Relaxed point defects in CdLa2O4 (Fd-3m)

Each is one defect in a periodic cell, named by the atoms that it adds and removes. Nearby atoms may have rearranged, and its site needn't be the most stable one. Unless it was free, the lattice is the bulk crystal's, which may come from another functional.

One O vacancy (Cd8La16O31, charge +2), loosely relaxed in r2SCAN:
55
Lattice="0 0 10.0544 0 -10.0544 0 10.0544 0 0" pbc="T T T"
La 4.777 -9.972 0.086
O 7.359 -9.997 0.062
La 0.089 -5.275 0.098
O 0.059 -2.702 0.06
O 2.482 -5.043 0.249
O 5.005 -7.579 0.256
Cd 0.658 -9.395 0.658
Cd 6.297 -3.767 1.204
O 7.528 -7.649 2.401
O 2.411 -2.529 2.402
O 9.834 -0.226 2.435
O 5.016 -9.795 2.476
O 0.259 -5.042 2.488
La 9.936 -2.653 2.451
La 7.41 -0.127 2.455
O 7.569 -2.489 2.631
La 5.333 -7.375 2.669
O 5.009 -5.042 2.693
La 2.674 -4.723 2.657
Cd 8.875 -6.245 3.814
Cd 3.813 -1.176 3.807
La 0.082 -9.98 4.786
O 10.02 -2.384 4.885
O 7.68 -0.031 4.889
O 2.481 -9.807 5.013
O 0.248 -7.587 5.011
O 4.998 -7.362 5.004
O 2.69 -5.05 4.998
La 7.619 -2.427 5.102
La 5.146 -4.905 5.16
O 7.557 -4.892 5.157
O 5.152 -2.496 5.166
La 2.657 -7.392 5.312
Cd 6.294 -8.841 6.287
Cd 1.213 -3.763 6.292
O 0.071 -9.993 7.354
La 9.939 -7.598 7.399
La 2.467 -0.119 7.399
O 2.411 -7.649 7.507
O 7.505 -2.553 7.484
O 7.569 -7.411 7.56
O 5.162 -4.895 7.563
La 7.633 -4.932 7.624
O 2.646 -2.486 7.564
La 5.128 -2.426 7.634
O 10.024 -5.164 7.683
O 4.9 -0.034 7.679
Cd 8.791 -1.259 8.785
Cd 3.813 -6.243 8.873
O 9.824 -7.62 9.826
O 2.433 -0.227 9.826
La 7.39 -7.606 9.916
La 2.446 -2.659 9.922
O 7.683 -5.173 10.019
O 4.887 -2.377 10.024

One La vacancy (Cd8La15O32, charge -3), loosely relaxed in r2SCAN:
55
Lattice="0 0 10.0544 0 -10.0544 0 10.0544 0 0" pbc="T T T"
La 0.008 -5.016 0.001
La 2.511 -2.512 0.004
O 7.467 -9.995 0.057
O 0.061 -2.587 0.056
O 5.151 -7.657 0.182
O 2.404 -4.89 0.178
Cd 6.273 -3.787 1.023
Cd 1.339 -8.712 1.332
O 4.984 -5.068 2.262
O 5.157 -9.877 2.398
O 7.578 -7.638 2.416
O 0.173 -4.898 2.402
O 2.419 -2.466 2.42
La 0 -2.52 2.511
O 7.635 -2.42 2.462
La 7.542 -0.004 2.509
O 9.995 -0.061 2.584
O 2.693 -7.353 2.7
La 5.191 -7.338 2.721
La 2.712 -4.855 2.706
Cd 9.015 -6.27 3.786
Cd 3.784 -1.03 3.784
La 7.343 -2.709 4.853
O 9.882 -2.402 4.888
O 7.655 -0.178 4.891
O 4.983 -7.781 4.99
O 2.292 -5.058 4.985
La 10.053 0.001 5.019
O 7.762 -4.988 5.058
O 5.07 -2.272 5.062
O 2.396 -9.873 5.154
O 0.173 -7.654 5.161
La 2.711 -7.335 5.199
Cd 6.272 -9.024 6.267
Cd 1.036 -3.787 6.266
La 7.341 -5.198 7.331
La 4.86 -2.722 7.332
O 7.359 -2.7 7.345
O 0.064 -9.998 7.455
La 0.004 -7.545 7.542
La 2.521 -0.002 7.532
O 2.418 -7.642 7.584
O 7.638 -7.585 7.633
O 2.474 -2.421 7.637
O 9.879 -5.16 7.653
O 4.901 -0.18 7.653
O 5.07 -4.989 7.782
Cd 8.715 -1.335 8.709
Cd 3.789 -6.266 9.029
O 7.662 -5.161 9.868
O 4.897 -2.4 9.87
O 9.988 -7.454 9.996
O 2.591 -0.06 9.991
La 7.53 -7.537 10.052
La 5.03 0 10.051

One La vacancy (Cd8La15O32, charge -2, atomic moments summing to 0.9 μB), loosely relaxed in r2SCAN:
55
Lattice="0 0 10.0544 0 -10.0544 0 10.0544 0 0" pbc="T T T"
La 7.545 -7.542 0.004
O 0.066 -2.599 0.043
O 7.454 -9.996 0.054
O 5.143 -7.645 0.209
O 2.399 -4.887 0.194
Cd 6.311 -3.763 0.992
Cd 1.346 -8.709 1.345
O 5.026 -5.064 2.261
O 5.139 -9.843 2.407
O 7.578 -7.63 2.418
O 0.181 -4.886 2.402
O 2.424 -2.456 2.409
La 7.544 -10.044 2.504
La 10.05 -2.492 2.489
O 7.622 -2.409 2.452
O 9.99 -0.047 2.591
O 2.708 -7.336 2.719
La 5.203 -7.335 2.72
La 2.688 -4.846 2.712
Cd 9.025 -6.267 3.784
Cd 3.743 -0.999 3.761
La 7.369 -2.712 4.844
O 9.874 -2.406 4.877
O 7.657 -0.194 4.89
La 0.002 -10.052 5.026
O 5.021 -7.782 4.993
O 2.319 -5.06 4.992
O 7.739 -4.994 5.058
O 5.032 -2.268 5.059
O 2.4 -9.859 5.157
O 0.179 -7.644 5.173
La 2.683 -7.341 5.209
Cd 6.311 -9.056 6.286
Cd 1.031 -3.785 6.261
La 7.372 -5.21 7.339
La 4.852 -2.721 7.332
O 7.347 -2.718 7.331
O 0.064 -10.007 7.459
La 2.513 -0.009 7.54
La 0 -7.564 7.565
O 2.429 -7.645 7.6
O 7.628 -7.6 7.638
O 9.877 -5.169 7.639
O 2.476 -2.423 7.628
O 4.916 -0.21 7.641
O 5.03 -4.994 7.782
Cd 8.71 -1.346 8.707
Cd 3.745 -6.287 9.059
O 4.912 -2.408 9.839
O 7.653 -5.163 9.853
O 9.99 -7.462 10.007
La 10.052 -5.033 10.045
La 2.512 -2.502 10.042
O 2.601 -0.053 9.993
La 5.027 -10.053 10.051

One Cd vacancy (Cd7La16O32, charge -2), loosely relaxed in r2SCAN:
55
Lattice="0 0 10.0544 0 -10.0544 0 10.0544 0 0" pbc="T T T"
O 7.515 -9.97 0.075
O 5.077 -7.632 0.079
O 2.432 -4.973 0.077
O 0.078 -2.562 0.08
Cd 6.284 -3.773 1.257
O 5.085 -9.98 2.417
O 7.502 -7.627 2.429
O 0.085 -4.989 2.417
O 2.429 -2.561 2.424
La 5.052 -7.54 2.529
La 2.54 -5.003 2.522
La 10.034 -2.558 2.531
La 7.53 -0.014 2.519
O 4.981 -5.087 2.597
O 7.584 -2.466 2.611
O 2.844 -7.215 2.839
O 9.737 -0.345 2.836
Cd 8.836 -6.315 3.741
Cd 3.745 -1.224 3.733
O 4.975 -7.447 4.973
O 2.61 -5.074 4.97
La 5.034 -5.028 5.017
La 7.538 -2.505 5.029
O 9.966 -2.47 4.976
O 7.594 -0.084 4.969
La 10.051 -0.025 5.046
O 2.44 -9.966 5.068
O 0.082 -7.634 5.077
La 2.528 -7.511 5.055
O 7.453 -4.935 5.113
O 5.116 -2.61 5.115
Cd 6.285 -8.796 6.276
Cd 1.263 -3.774 6.28
O 5.118 -4.943 7.44
O 7.447 -2.611 7.444
O 0.085 -9.98 7.486
O 2.427 -7.626 7.497
La 10.03 -7.539 7.52
La 7.545 -5.031 7.535
La 5.024 -2.525 7.54
La 2.54 -0.013 7.505
O 7.579 -7.447 7.592
O 9.968 -5.085 7.576
O 2.608 -2.467 7.59
O 4.983 -0.094 7.578
Cd 3.741 -6.316 8.831
Cd 8.834 -1.228 8.821
O 9.726 -7.215 9.727
O 2.857 -0.321 9.714
La 7.513 -7.517 10.044
O 7.588 -5.075 9.963
La 10.042 -5.003 10.024
La 2.523 -2.525 10.039
O 4.976 -2.468 9.963
La 5.073 -0.02 10.029

One Cd vacancy (Cd7La16O32, charge -1, atomic moments summing to 0.9 μB), loosely relaxed in r2SCAN:
55
Lattice="0 0 10.0544 0 -10.0544 0 10.0544 0 0" pbc="T T T"
O 7.502 -9.975 0.072
O 5.083 -7.627 0.075
O 2.439 -4.971 0.074
O 0.069 -2.563 0.073
Cd 6.279 -3.774 1.254
O 5.097 -9.985 2.427
O 7.498 -7.623 2.434
O 0.078 -4.988 2.428
O 2.435 -2.558 2.431
La 5.064 -7.534 2.534
La 2.535 -4.988 2.518
La 10.03 -2.574 2.531
La 7.527 -0.024 2.529
O 4.973 -5.091 2.593
O 7.588 -2.464 2.601
O 2.855 -7.216 2.84
O 9.732 -0.353 2.831
Cd 3.759 -1.234 3.747
Cd 8.822 -6.299 3.755
O 4.969 -7.455 4.968
O 2.606 -5.078 4.96
La 5.036 -5.029 5.019
La 7.542 -2.5 5.028
O 9.976 -2.465 4.969
O 7.6 -0.076 4.966
La 10.046 -0.028 5.047
O 2.443 -9.97 5.078
O 0.074 -7.629 5.076
La 2.527 -7.506 5.066
O 7.453 -4.93 5.114
O 5.119 -2.609 5.114
Cd 6.28 -8.796 6.28
Cd 1.263 -3.776 6.283
O 5.12 -4.943 7.441
O 7.448 -2.609 7.442
O 0.083 -9.985 7.478
O 2.434 -7.625 7.494
La 10.025 -7.537 7.5
La 7.545 -5.025 7.534
La 5.028 -2.528 7.538
La 2.541 -0.019 7.498
O 7.585 -7.451 7.596
O 9.973 -5.092 7.589
O 2.603 -2.462 7.599
O 4.976 -0.092 7.587
Cd 3.756 -6.304 8.817
Cd 8.823 -1.241 8.802
O 9.718 -7.218 9.713
O 2.864 -0.322 9.714
La 7.499 -7.51 10.035
O 7.601 -5.079 9.969
La 10.05 -4.993 10.033
La 2.516 -2.541 10.043
O 4.966 -2.459 9.969
La 5.078 -0.02 10.028

One interstitial O atom (Cd8La16O33, charge -2), loosely relaxed in r2SCAN:
57
Lattice="0 0 10.0544 0 -10.0544 0 10.0544 0 0" pbc="T T T"
O 2.218 -5.012 0.025
La 7.625 -7.578 0.105
La 10.022 -4.91 0.131
O 0.108 -2.508 0.15
O 5.256 -7.329 0.4
O 4.43 -4.01 0.932
Cd 1.227 -8.799 1.256
Cd 6.427 -4.15 1.62
La 7.47 -0.344 2.194
O 5.108 -0.03 2.217
La 2.829 -5.097 2.376
O 2.514 -2.635 2.411
O 7.583 -7.801 2.511
O 2.718 -7.556 2.497
O 0.165 -4.914 2.522
O 7.755 -2.647 2.573
La 0.28 -2.461 2.626
O 9.837 -0.095 2.558
La 5.238 -7.749 2.872
O 5.12 -5.467 3.112
Cd 4.176 -1.628 3.367
Cd 8.786 -6.206 3.767
O 7.316 -0.209 4.783
La 2.319 -7.62 4.902
O 2.519 -5.127 4.918
La 7.594 -2.702 4.944
La 9.655 -9.862 4.996
O 5.14 -2.712 4.975
O 9.936 -2.367 4.977
O 1.962 -9.908 5.074
O 9.966 -7.523 5.139
O 4.797 -7.523 5.156
O 7.406 -5.019 5.224
La 4.828 -5.13 5.387
Cd 6.295 -8.736 6.318
Cd 1.251 -3.802 6.272
O 2.192 -7.889 7.219
La 2.222 -0.185 7.35
O 4.762 -9.879 7.449
O 9.916 -9.931 7.412
O 7.553 -2.55 7.397
La 5.176 -2.127 7.383
O 2.679 -2.548 7.502
La 0.036 -7.451 7.625
O 7.554 -7.411 7.685
La 7.575 -4.959 7.652
O 9.962 -5.049 7.672
O 5.231 -4.642 7.67
Cd 8.818 -1.268 8.826
Cd 4.335 -5.596 9.434
O 4.811 -1.73 9.526
La 4.675 -9.566 9.821
O 2.407 -0.038 9.894
O 7.367 -9.95 9.988
O 9.973 -7.41 10.033
O 7.629 -5.176 10.046
La 2.761 -2.579 9.99

One interstitial O atom (Cd8La16O33, charge -1, atomic moments summing to 0.9 μB), relaxed in r2SCAN:
57
Lattice="0 0 10.0544 0 -10.0544 0 10.0544 0 0" pbc="T T T"
O 9.99 -7.402 0.011
O 4.953 -3.524 0.05
O 4.815 -1.395 0.038
La 7.623 -7.651 0.084
O 2.351 -4.927 0.129
La 2.644 -2.446 0.103
O 0.154 -2.558 0.196
O 5.198 -7.227 0.321
Cd 1.063 -8.84 1.374
Cd 6.481 -4.215 1.514
La 7.196 -0.498 2.062
O 4.985 -9.827 2.383
La 2.531 -5.241 2.442
O 0.112 -4.93 2.436
O 7.603 -7.705 2.493
O 2.521 -2.693 2.491
O 9.697 -0.172 2.522
O 2.612 -7.588 2.57
O 7.672 -2.677 2.643
La 0.167 -2.513 2.703
O 4.932 -5.21 2.85
La 5.341 -7.561 2.889
Cd 3.797 -1.218 3.695
Cd 8.827 -6.192 3.773
O 2.205 -10.048 4.809
La 9.63 -9.732 4.824
O 7.351 -0.097 4.792
O 2.467 -5.185 4.945
La 2.512 -7.648 5.035
O 9.949 -2.38 5.037
O 7.374 -4.926 5.062
La 7.526 -2.497 5.103
O 0.047 -7.506 5.167
O 4.915 -7.345 5.173
La 4.752 -4.758 5.218
O 5.09 -2.437 5.246
Cd 1.186 -3.895 6.326
Cd 6.201 -8.827 6.35
La 2.335 -0.528 7.047
O 10.052 -0.036 7.239
O 2.346 -8.199 7.269
La 7.615 -5.27 7.375
O 5.292 -4.795 7.497
O 7.62 -2.691 7.51
O 10.009 -5.263 7.638
O 4.77 -0.018 7.582
La 0.182 -7.747 7.746
O 7.677 -7.607 7.659
O 2.692 -2.733 7.696
La 5.383 -2.328 7.988
Cd 8.982 -1.298 8.786
Cd 4.28 -5.541 9.286
La 4.283 -9.291 9.802
O 7.681 -5.255 9.927
O 2.187 -0.036 9.864
O 7.592 -10.018 9.95
La 10.009 -4.9 10.026

One interstitial La atom (Cd8La17O32, charge +3), loosely relaxed in r2SCAN:
57
Lattice="0 0 10.0544 0 -10.0544 0 10.0544 0 0" pbc="T T T"
O 5.152 -7.418 0.032
La 4.869 -4.829 0.01
O 7.39 -10.005 0.123
O 9.973 -2.628 0.065
La 5.027 -0.11 0.053
O 2.48 -4.641 0.363
Cd 1.259 -8.7 1.241
Cd 7.326 -4.453 2.118
O 5.093 -9.957 2.413
O 7.38 -7.582 2.418
O 9.815 -4.884 2.396
O 2.403 -2.521 2.446
La 4.95 -7.576 2.527
O 2.549 -7.312 2.548
O 4.972 -5.14 2.459
La 0.013 -2.36 2.495
La 7.514 -10.039 2.572
O 9.946 -0.002 2.596
La 2.294 -4.906 2.716
O 7.71 -2.387 2.726
Cd 3.748 -1.263 3.749
Cd 8.777 -6.441 3.862
La 2.497 -7.624 4.928
O 9.992 -2.434 4.932
O 4.938 -7.425 4.999
O 2.613 -5.129 5.012
O 7.412 -4.939 5.019
O 5.115 -2.63 5.032
O 7.629 -0.082 4.957
La 0 -0.023 5.039
O 2.422 -10.001 5.122
O 0.083 -7.649 5.098
La 5.002 -5.028 5.052
La 7.605 -2.5 5.091
Cd 6.424 -8.771 6.202
Cd 1.266 -3.751 6.302
O 2.39 -7.697 7.303
La 4.924 -2.271 7.325
O 0.006 -9.932 7.473
La 10.047 -7.497 7.481
La 7.602 -4.933 7.524
O 7.323 -2.543 7.486
O 7.591 -7.366 7.623
O 5.157 -4.95 7.593
O 2.53 -2.397 7.592
La 2.368 -0.005 7.555
O 4.891 -9.808 7.672
O 9.97 -5.084 7.657
Cd 4.411 -7.318 7.991
Cd 8.695 -1.257 8.81
O 4.644 -2.461 9.686
O 9.997 -7.399 9.927
O 2.627 -9.978 9.986
La 7.64 -7.652 10.043
O 7.434 -5.156 10.019
La 0.113 -5.034 10.027
La 2.275 -2.292 10.043

One interstitial Cd atom (Cd9La16O32, charge +2), loosely relaxed in r2SCAN:
57
Lattice="0 0 10.0544 0 -10.0544 0 10.0544 0 0" pbc="T T T"
La 7.594 -7.603 0.004
La 0.245 -5.151 0.027
O 7.483 -5.134 0.029
Cd 4.797 -4.672 0.006
O 9.999 -2.689 0.062
O 7.492 -9.985 0.153
O 2.549 -4.733 0.282
Cd 1.246 -8.757 1.235
Cd 6.975 -4.183 1.923
O 5.119 -9.962 2.38
La 4.862 -7.593 2.378
O 7.359 -7.529 2.422
O 0.039 -4.911 2.43
O 2.383 -2.464 2.425
O 2.519 -7.298 2.524
O 4.995 -5.108 2.456
La 10.004 -2.464 2.48
La 7.54 -9.923 2.635
O 9.967 -0.049 2.595
La 2.514 -4.789 2.712
O 7.664 -2.341 2.739
Cd 3.794 -1.229 3.735
Cd 8.815 -6.318 3.794
La 2.449 -7.548 4.903
O 4.914 -7.489 4.883
O 9.969 -2.48 4.933
O 0.055 -7.672 5.048
O 2.698 -5.106 5.044
O 5.111 -2.699 4.978
La 0.083 -0.098 5.025
O 7.661 -0.053 4.997
O 2.468 -9.957 5.113
La 5.168 -5.178 5.066
La 7.557 -2.455 5.141
O 7.491 -4.911 5.16
Cd 6.302 -8.806 6.257
Cd 1.24 -3.792 6.304
O 2.334 -7.629 7.321
La 4.798 -2.466 7.31
O 0.046 -9.956 7.449
La 9.9 -7.536 7.403
O 7.309 -2.523 7.522
La 2.458 -9.975 7.567
O 7.525 -7.35 7.639
O 5.104 -4.985 7.628
O 2.463 -2.369 7.601
O 4.903 -0.049 7.591
O 9.967 -5.118 7.686
La 7.603 -4.848 7.704
Cd 4.098 -6.903 8.275
Cd 8.752 -1.246 8.814
O 4.698 -2.478 9.724
O 9.982 -7.469 9.889
O 2.661 -10.011 9.98
O 5.131 -7.665 10.038
La 2.294 -2.305 10.039
La 5.15 -0.18 10.018

One interstitial Cd atom (Cd9La16O32, charge +1, atomic moments summing to 0.7 μB), loosely relaxed in r2SCAN:
57
Lattice="0 0 10.0544 0 -10.0544 0 10.0544 0 0" pbc="T T T"
Cd 4.54 -4.674 0.014
O 9.964 -2.684 0.032
La 2.229 -2.23 0.006
La 0.207 -5.212 0.076
O 7.77 -5.197 0.059
O 7.578 -10.04 0.215
O 2.371 -4.572 0.445
Cd 1.25 -8.754 1.294
Cd 6.85 -4.139 1.747
La 4.798 -7.596 2.227
O 5.129 -9.963 2.36
O 7.346 -7.495 2.416
La 9.869 -2.47 2.407
O 2.503 -7.252 2.533
O 4.952 -5.11 2.506
O 0.058 -4.89 2.501
O 2.3 -2.365 2.473
O 9.952 -0.047 2.633
La 7.521 -9.847 2.733
O 7.544 -2.334 2.712
La 2.486 -4.666 2.837
Cd 3.81 -1.189 3.728
Cd 8.821 -6.288 3.785
O 4.944 -7.569 4.796
La 2.493 -7.535 4.914
O 5.109 -2.712 4.912
O 9.945 -2.521 4.907
O 0.086 -7.713 5.022
La 5.281 -5.26 4.972
La 0.186 -0.174 5.043
O 2.718 -5.099 5.127
La 7.532 -2.465 5.148
O 7.723 -0.065 5.051
O 2.539 -9.941 5.157
O 7.572 -4.922 5.203
Cd 6.281 -8.81 6.286
Cd 1.2 -3.803 6.34
La 4.675 -2.546 7.218
O 2.372 -7.568 7.333
La 9.902 -7.508 7.355
O 5.175 -4.946 7.356
O 0.082 -9.94 7.456
O 7.283 -2.503 7.521
O 7.526 -7.355 7.63
O 2.389 -2.308 7.597
O 4.926 -0.107 7.573
La 2.527 -9.868 7.66
O 9.959 -5.114 7.702
La 7.578 -4.821 7.766
Cd 4.173 -6.821 8.326
Cd 8.774 -1.234 8.757
O 4.61 -2.523 9.663
O 10.025 -7.546 9.859
O 2.711 -9.969 10.04
O 5.248 -7.934 9.988
La 7.636 -7.658 10.043
La 5.266 -0.316 10.009

O in place of one La atom (Cd8La15O33, charge +1, atomic moments summing to 3.3 μB), loosely relaxed in r2SCAN:
56
Lattice="0 0 10.0544 0 -10.0544 0 10.0544 0 0" pbc="T T T"
La 5.081 -10.049 0
O 7.518 -9.937 0.112
La 9.906 -4.884 0.053
O 5.182 -7.669 0.243
O 2.352 -4.929 0.187
O 0.187 -2.497 0.158
Cd 6.374 -3.724 0.926
Cd 1.341 -8.699 1.347
O 5.076 -5.078 2.186
O 7.744 -2.466 2.303
O 5.173 -9.789 2.394
O 7.684 -7.676 2.375
O 2.534 -2.532 2.424
La 2.721 -4.991 2.485
O 0.3 -4.88 2.451
La 7.568 -0.051 2.519
La 0.168 -2.44 2.636
O 2.796 -7.362 2.677
O 10.034 -0.035 2.669
La 5.407 -7.27 2.774
Cd 3.607 -0.849 3.544
Cd 9.115 -6.379 3.678
La 7.364 -2.926 4.636
O 7.718 -5.185 4.866
O 4.94 -2.119 4.867
O 7.573 -0.301 4.882
O 5.099 -7.839 4.988
La 2.7 -7.569 5.035
O 9.794 -2.38 4.974
O 2.347 -9.866 5.11
La 9.891 -10.003 5.17
O 0.283 -7.616 5.18
O 2.232 -4.852 5.218
O 3.563 -4.819 5.258
Cd 6.379 -9.126 6.338
Cd 0.756 -3.422 6.625
O 6.989 -3.185 6.867
La 7.379 -5.413 7.123
La 4.863 -2.709 7.337
La 2.593 -10.046 7.531
O 2.541 -7.62 7.503
O 0.19 -9.903 7.555
O 7.753 -7.749 7.586
La 0.176 -7.418 7.608
O 4.958 -0.288 7.624
O 9.808 -5.08 7.674
O 2.429 -2.395 7.65
O 4.95 -5.188 7.927
Cd 3.612 -6.506 9.203
Cd 9.271 -0.786 9.267
O 7.585 -5.165 9.744
O 4.961 -2.431 9.768
La 7.569 -7.53 9.997
O 10.036 -7.379 10.017
O 2.633 -0.049 9.994
La 2.588 -2.507 10.052

O in place of one La atom (Cd8La15O33, charge -1, atomic moments summing to 1.7 μB), loosely relaxed in r2SCAN:
56
Lattice="0 0 10.0544 0 -10.0544 0 10.0544 0 0" pbc="T T T"
La 4.945 -10.027 0.037
O 7.407 -10.045 0.015
La 9.922 -4.999 0.094
O 0.048 -2.609 0.072
O 5.192 -7.654 0.164
O 2.377 -4.935 0.156
Cd 6.309 -3.76 0.993
Cd 1.305 -8.729 1.334
O 5.049 -5.097 2.221
O 5.199 -9.914 2.408
O 7.709 -7.686 2.371
La 2.792 -4.993 2.444
O 2.497 -2.563 2.42
O 7.71 -2.51 2.447
La 7.574 -0.099 2.425
O 0.29 -4.917 2.48
La 0.119 -2.515 2.619
O 10.034 -0.087 2.637
O 2.806 -7.371 2.686
La 5.399 -7.337 2.721
Cd 9.045 -6.315 3.75
Cd 3.789 -1.101 3.727
La 7.311 -2.781 4.796
O 7.592 -0.237 4.83
O 5.048 -7.841 4.963
O 7.8 -5.029 5.048
O 9.847 -2.364 4.963
La 9.925 -9.976 5.067
O 2.382 -9.914 5.13
O 0.29 -7.593 5.148
La 2.793 -7.629 5.059
O 4.999 -2.388 5.064
O 2.398 -4.808 5.272
O 3.69 -4.728 5.359
Cd 6.314 -9.071 6.298
Cd 0.678 -3.388 6.673
La 7.307 -5.26 7.29
O 7.367 -2.752 7.3
La 4.916 -2.652 7.397
O 0.048 -9.981 7.459
O 2.491 -7.636 7.495
La 0.111 -7.433 7.544
O 7.701 -7.607 7.551
O 2.433 -2.41 7.646
La 2.472 -0.012 7.555
O 9.843 -5.091 7.701
O 4.982 -4.996 7.681
O 4.872 -0.182 7.655
Cd 8.673 -1.349 8.708
Cd 3.779 -6.338 8.97
O 7.586 -5.227 9.825
O 4.87 -2.405 9.874
La 7.571 -7.636 9.96
O 10.026 -7.426 9.976
La 2.472 -2.514 10.042
O 2.538 -0.064 9.999

O in place of one La atom (Cd8La15O33, charge -3), loosely relaxed in r2SCAN:
56
Lattice="0 0 10.0544 0 -10.0544 0 10.0544 0 0" pbc="T T T"
O 7.423 -10.022 0.004
La 7.612 -7.56 0.024
La 0.028 -4.983 0.017
O 0.048 -2.539 0.036
La 2.5 -2.411 0.023
O 5.223 -7.647 0.166
O 2.383 -4.751 0.291
Cd 6.396 -3.649 0.951
Cd 1.346 -8.668 1.342
O 4.936 -5.08 1.833
O 7.369 -7.836 2.278
O 5.074 -9.902 2.354
O 0.292 -4.75 2.375
O 2.455 -2.452 2.446
O 7.642 -2.479 2.434
La 0.026 -2.409 2.487
La 7.444 -0.06 2.453
La 5.142 -7.366 2.623
O 9.957 -0.007 2.559
O 2.652 -7.318 2.652
La 2.763 -4.778 2.763
Cd 3.761 -1.048 3.759
Cd 9.686 -5.734 4.245
La 7.339 -2.69 4.849
O 4.878 -6.487 4.891
O 1.834 -5.091 4.933
O 9.851 -2.336 4.865
O 7.579 -0.185 4.877
La 9.967 -9.979 4.986
O 4.984 -7.985 4.999
O 5.005 -2.397 5.006
O 2.349 -9.908 5.073
La 2.611 -7.372 5.138
O 7.922 -4.88 5.125
O 0.145 -7.653 5.223
Cd 6.431 -9.099 6.433
Cd 0.958 -3.653 6.387
La 4.864 -2.687 7.338
O 7.34 -2.681 7.323
O 0.002 -10.029 7.421
O 2.262 -7.844 7.367
La 7.369 -5.192 7.356
La 2.452 -0.065 7.444
La 0.012 -7.573 7.613
O 7.6 -7.609 7.607
O 2.442 -2.488 7.641
O 4.878 -0.182 7.588
O 9.874 -5.157 7.685
O 5.143 -4.879 7.917
Cd 8.684 -1.35 8.686
Cd 4.26 -5.726 9.686
O 7.69 -5.154 9.868
O 4.881 -2.33 9.851
La 4.985 -9.968 9.973
O 10.032 -7.414 10.039
O 2.559 -0.009 9.954

O in place of one La atom (Cd8La15O33, charge -5), loosely relaxed in r2SCAN:
56
Lattice="0 0 10.0544 0 -10.0544 0 10.0544 0 0" pbc="T T T"
La 4.984 -10.012 0.016
O 7.459 -10.019 0.022
La 7.549 -7.554 0.026
La 0.034 -5.065 0.023
O 0.045 -2.595 0.029
La 2.509 -2.497 0.03
O 5.208 -7.697 0.175
O 2.349 -4.833 0.183
Cd 6.407 -3.653 0.972
Cd 1.347 -8.705 1.349
O 4.932 -5.118 1.61
O 5.193 -9.886 2.333
O 7.463 -7.747 2.322
O 0.164 -4.837 2.342
O 2.317 -2.581 2.327
O 7.604 -2.444 2.431
La 7.533 -10.038 2.481
La 0.022 -2.501 2.493
O 9.978 -0.061 2.541
O 2.623 -7.423 2.632
La 5.197 -7.276 2.783
La 2.79 -4.85 2.795
Cd 9.601 -5.808 4.237
Cd 4.228 -0.461 4.225
O 4.278 -5.787 4.278
O 4.921 -8.46 4.927
O 1.604 -5.122 4.934
La 7.377 -2.679 4.854
O 9.837 -2.373 4.888
O 7.676 -0.221 4.881
La 0.019 -10.016 4.979
O 7.818 -4.933 5.114
O 5.122 -2.235 5.11
O 2.336 -9.89 5.2
O 0.156 -7.702 5.218
La 2.78 -7.274 5.189
Cd 6.4 -9.078 6.391
Cd 0.981 -3.648 6.402
La 7.387 -5.193 7.376
La 4.866 -2.671 7.373
O 7.365 -2.695 7.356
O 0.028 -10.023 7.451
La 2.488 -10.043 7.539
O 2.306 -7.748 7.462
La 0.014 -7.562 7.555
O 7.595 -7.618 7.6
O 2.444 -2.453 7.611
O 9.842 -5.162 7.675
O 4.893 -0.217 7.673
O 5.132 -4.922 7.824
Cd 8.72 -1.338 8.717
Cd 4.244 -5.8 9.605
O 7.682 -5.165 9.834
O 4.904 -2.368 9.833
O 9.986 -7.498 9.997
O 2.546 -0.056 9.985

O in place of one La atom (Cd8La15O33, charge +2, atomic moments summing to 4.3 μB), loosely relaxed in r2SCAN:
56
Lattice="0 0 10.0544 0 -10.0544 0 10.0544 0 0" pbc="T T T"
La 7.709 -7.516 0.042
La 9.919 -4.81 0.039
O 7.533 -9.893 0.082
La 2.722 -2.55 0.086
O 5.259 -7.556 0.214
O 2.367 -4.954 0.226
O 0.257 -2.461 0.203
Cd 6.468 -3.57 0.783
Cd 1.369 -8.724 1.342
O 5.129 -4.913 2.107
O 7.778 -2.498 2.313
O 5.174 -9.828 2.356
O 7.68 -7.693 2.408
La 2.598 -5.095 2.509
O 0.252 -4.887 2.475
O 2.55 -2.65 2.489
La 7.547 -0.101 2.486
O 2.84 -7.425 2.686
La 5.378 -7.368 2.699
La 0.22 -2.397 2.684
O 10.014 -0.019 2.668
Cd 3.767 -1.057 3.642
Cd 9.121 -6.424 3.679
La 7.28 -2.953 4.608
O 5.105 -7.813 4.948
O 7.638 -5.242 4.871
O 5.071 -2.374 4.86
O 7.55 -0.34 4.863
La 2.789 -7.774 5.046
O 9.736 -2.366 5.002
O 2.343 -10.016 5.143
La 9.846 -9.972 5.175
O 0.307 -7.61 5.162
O 2.326 -4.891 5.291
O 3.614 -4.887 5.38
Cd 6.211 -9.226 6.2
Cd 0.64 -3.32 6.705
O 7.087 -3.216 6.972
La 4.776 -2.692 7.224
La 7.177 -5.388 7.29
O 2.53 -7.64 7.493
O 7.671 -7.644 7.523
O 0.065 -9.771 7.573
La 0.236 -7.261 7.561
O 4.839 -0.231 7.571
La 2.444 -0.019 7.635
O 4.863 -5.047 7.698
O 9.745 -5.008 7.689
O 2.382 -2.415 7.705
Cd 3.726 -6.386 9.035
Cd 9.314 -0.781 9.315
O 5.019 -2.328 9.727
O 7.605 -5.155 9.762
La 5.075 -9.943 9.977
O 0.042 -7.333 10.003
O 2.638 -0.073 10.031
